Relaxed structures from a DFT study of a single Cu adatom at a close-packed step, with Bi in every second site of its edge, of Cu(100)

They can include metastable forms and reference structures, such as a clean host or a free molecule. Learned potentials proposed many of the starting structures, and made any amorphous part.

A clean slab (Bi2Cu78), relaxed in r2SCAN+rVV10 with the first 40 atoms held:
80
Lattice="10.0709 0 0 1.2589 11.4688 0 0 0 22.9" pbc="T T F"
Cu 1.259 7.6 2
Cu 3.777 7.6 2
Cu 6.294 7.6 2
Cu 8.812 7.6 2
Cu 1.259 10.087 2.391
Cu 3.777 10.087 2.391
Cu 6.294 10.087 2.391
Cu 8.812 10.087 2.391
Cu 2.518 1.105 2.782
Cu 5.035 1.105 2.782
Cu 7.553 1.105 2.782
Cu 10.071 1.105 2.782
Cu 2.518 3.593 3.172
Cu 5.035 3.593 3.172
Cu 7.553 3.593 3.172
Cu 10.071 3.593 3.172
Cu 2.518 6.08 3.563
Cu 5.035 6.08 3.563
Cu 7.553 6.08 3.563
Cu 10.071 6.08 3.563
Cu 2.518 8.567 3.954
Cu 5.035 8.567 3.954
Cu 7.553 8.567 3.954
Cu 10.071 8.567 3.954
Cu 2.518 11.054 4.345
Cu 5.035 11.054 4.345
Cu 7.553 11.054 4.345
Cu 10.071 11.054 4.345
Cu 1.259 2.073 4.736
Cu 3.777 2.073 4.736
Cu 6.294 2.073 4.736
Cu 8.812 2.073 4.736
Cu 1.259 4.56 5.127
Cu 3.777 4.56 5.127
Cu 6.294 4.56 5.127
Cu 8.812 4.56 5.127
Cu 1.259 7.047 5.517
Cu 3.777 7.047 5.517
Cu 6.294 7.047 5.517
Cu 8.812 7.047 5.517
Cu 1.259 9.535 5.925
Cu 3.778 9.537 5.918
Cu 6.294 9.535 5.925
Cu 8.813 9.537 5.918
Cu 2.519 0.533 6.317
Cu 5.035 0.518 6.331
Cu 7.554 0.533 6.317
Cu 10.071 0.518 6.331
Cu 2.519 3.022 6.697
Cu 5.037 3.018 6.697
Cu 7.554 3.022 6.697
Cu 10.073 3.018 6.697
Cu 2.521 5.518 7.084
Cu 5.035 5.518 7.083
Cu 7.556 5.518 7.084
Cu 10.071 5.518 7.083
Cu 2.53 8.011 7.466
Cu 5.023 8.011 7.466
Cu 7.566 8.011 7.466
Cu 10.058 8.011 7.466
Cu 2.525 10.517 7.925
Cu 5.027 10.52 7.929
Cu 7.561 10.517 7.925
Cu 10.063 10.52 7.929
Cu 1.262 1.524 8.228
Cu 3.776 1.532 8.23
Cu 6.297 1.524 8.228
Cu 8.811 1.532 8.23
Cu 1.261 3.993 8.601
Cu 3.78 4.011 8.602
Cu 6.296 3.993 8.601
Cu 8.815 4.011 8.602
Cu 1.26 6.451 8.981
Cu 3.778 6.489 9.006
Cu 6.295 6.451 8.981
Cu 8.813 6.489 9.006
Cu 1.258 8.903 9.341
Cu 6.293 8.903 9.341
Bi 3.776 9.082 10.021
Bi 8.812 9.082 10.021

A clean slab (Bi2Cu78), relaxed in PBEsol with the first 40 atoms held:
80
Lattice="10.08 0 0 1.26 11.4791 0 0 0 22.9206" pbc="T T F"
Cu 1.26 7.607 2.002
Cu 3.78 7.607 2.002
Cu 6.3 7.607 2.002
Cu 8.82 7.607 2.002
Cu 1.26 10.096 2.393
Cu 3.78 10.096 2.393
Cu 6.3 10.096 2.393
Cu 8.82 10.096 2.393
Cu 2.52 1.106 2.784
Cu 5.04 1.106 2.784
Cu 7.56 1.106 2.784
Cu 10.08 1.106 2.784
Cu 2.52 3.596 3.175
Cu 5.04 3.596 3.175
Cu 7.56 3.596 3.175
Cu 10.08 3.596 3.175
Cu 2.52 6.085 3.566
Cu 5.04 6.085 3.566
Cu 7.56 6.085 3.566
Cu 10.08 6.085 3.566
Cu 2.52 8.575 3.958
Cu 5.04 8.575 3.958
Cu 7.56 8.575 3.958
Cu 10.08 8.575 3.958
Cu 2.52 11.064 4.349
Cu 5.04 11.064 4.349
Cu 7.56 11.064 4.349
Cu 10.08 11.064 4.349
Cu 1.26 2.075 4.74
Cu 3.78 2.075 4.74
Cu 6.3 2.075 4.74
Cu 8.82 2.075 4.74
Cu 1.26 4.564 5.131
Cu 3.78 4.564 5.131
Cu 6.3 4.564 5.131
Cu 8.82 4.564 5.131
Cu 1.26 7.053 5.522
Cu 3.78 7.053 5.522
Cu 6.3 7.053 5.522
Cu 8.82 7.053 5.522
Cu 1.26 9.544 5.927
Cu 3.781 9.546 5.923
Cu 6.3 9.544 5.927
Cu 8.821 9.546 5.923
Cu 2.521 0.534 6.32
Cu 5.04 0.52 6.333
Cu 7.561 0.534 6.32
Cu 10.08 0.52 6.333
Cu 2.521 3.026 6.698
Cu 5.042 3.023 6.698
Cu 7.561 3.026 6.698
Cu 10.082 3.023 6.698
Cu 2.522 5.524 7.086
Cu 5.04 5.524 7.085
Cu 7.562 5.524 7.086
Cu 10.08 5.524 7.085
Cu 2.533 8.02 7.469
Cu 5.027 8.019 7.469
Cu 7.573 8.02 7.469
Cu 10.067 8.019 7.469
Cu 2.527 10.53 7.927
Cu 5.032 10.532 7.93
Cu 7.567 10.53 7.927
Cu 10.072 10.532 7.93
Cu 1.263 1.529 8.226
Cu 3.779 1.534 8.227
Cu 6.303 1.529 8.226
Cu 8.819 1.534 8.227
Cu 1.261 4.002 8.6
Cu 3.782 4.013 8.6
Cu 6.301 4.002 8.6
Cu 8.822 4.013 8.6
Cu 1.261 6.466 8.982
Cu 3.781 6.486 9.003
Cu 6.301 6.466 8.982
Cu 8.821 6.486 9.003
Cu 1.259 8.921 9.34
Cu 6.299 8.921 9.34
Bi 3.779 9.069 10.004
Bi 8.819 9.069 10.004

A clean slab (Bi2Cu78), relaxed in RPBE with the first 40 atoms held:
80
Lattice="10.3891 0 0 1.2986 11.8312 0 0 0 23.6236" pbc="T T F"
Cu 1.299 7.84 2.063
Cu 3.896 7.84 2.063
Cu 6.493 7.84 2.063
Cu 9.091 7.84 2.063
Cu 1.299 10.406 2.466
Cu 3.896 10.406 2.466
Cu 6.493 10.406 2.466
Cu 9.091 10.406 2.466
Cu 2.597 1.14 2.87
Cu 5.194 1.14 2.87
Cu 7.792 1.14 2.87
Cu 10.389 1.14 2.87
Cu 2.597 3.706 3.273
Cu 5.194 3.706 3.273
Cu 7.792 3.706 3.273
Cu 10.389 3.706 3.273
Cu 2.597 6.272 3.676
Cu 5.194 6.272 3.676
Cu 7.792 6.272 3.676
Cu 10.389 6.272 3.676
Cu 2.597 8.838 4.079
Cu 5.194 8.838 4.079
Cu 7.792 8.838 4.079
Cu 10.389 8.838 4.079
Cu 2.597 11.403 4.482
Cu 5.194 11.403 4.482
Cu 7.792 11.403 4.482
Cu 10.389 11.403 4.482
Cu 1.299 2.138 4.886
Cu 3.896 2.138 4.886
Cu 6.493 2.138 4.886
Cu 9.091 2.138 4.886
Cu 1.299 4.704 5.289
Cu 3.896 4.704 5.289
Cu 6.493 4.704 5.289
Cu 9.091 4.704 5.289
Cu 1.299 7.27 5.692
Cu 3.896 7.27 5.692
Cu 6.493 7.27 5.692
Cu 9.091 7.27 5.692
Cu 1.298 9.834 6.108
Cu 3.897 9.835 6.101
Cu 6.493 9.834 6.108
Cu 9.092 9.835 6.101
Cu 2.598 0.545 6.514
Cu 5.194 0.528 6.53
Cu 7.793 0.545 6.514
Cu 10.389 0.528 6.53
Cu 2.598 3.12 6.902
Cu 5.196 3.116 6.901
Cu 7.793 3.12 6.902
Cu 10.391 3.116 6.901
Cu 2.6 5.697 7.305
Cu 5.194 5.697 7.305
Cu 7.794 5.697 7.305
Cu 10.389 5.697 7.305
Cu 2.61 8.268 7.7
Cu 5.182 8.267 7.7
Cu 7.805 8.268 7.7
Cu 10.377 8.267 7.7
Cu 2.608 10.849 8.173
Cu 7.803 10.849 8.173
Cu 5.184 10.851 8.176
Cu 10.378 10.851 8.176
Cu 1.302 1.578 8.47
Cu 3.895 1.585 8.472
Cu 6.496 1.578 8.47
Cu 9.089 1.585 8.472
Cu 1.3 4.125 8.859
Cu 3.898 4.144 8.86
Cu 6.494 4.125 8.859
Cu 9.092 4.144 8.86
Cu 1.299 6.664 9.255
Cu 3.897 6.698 9.284
Cu 6.494 6.664 9.255
Cu 9.091 6.698 9.284
Cu 1.298 9.199 9.629
Cu 6.493 9.199 9.629
Bi 3.896 9.349 10.312
Bi 9.09 9.349 10.312
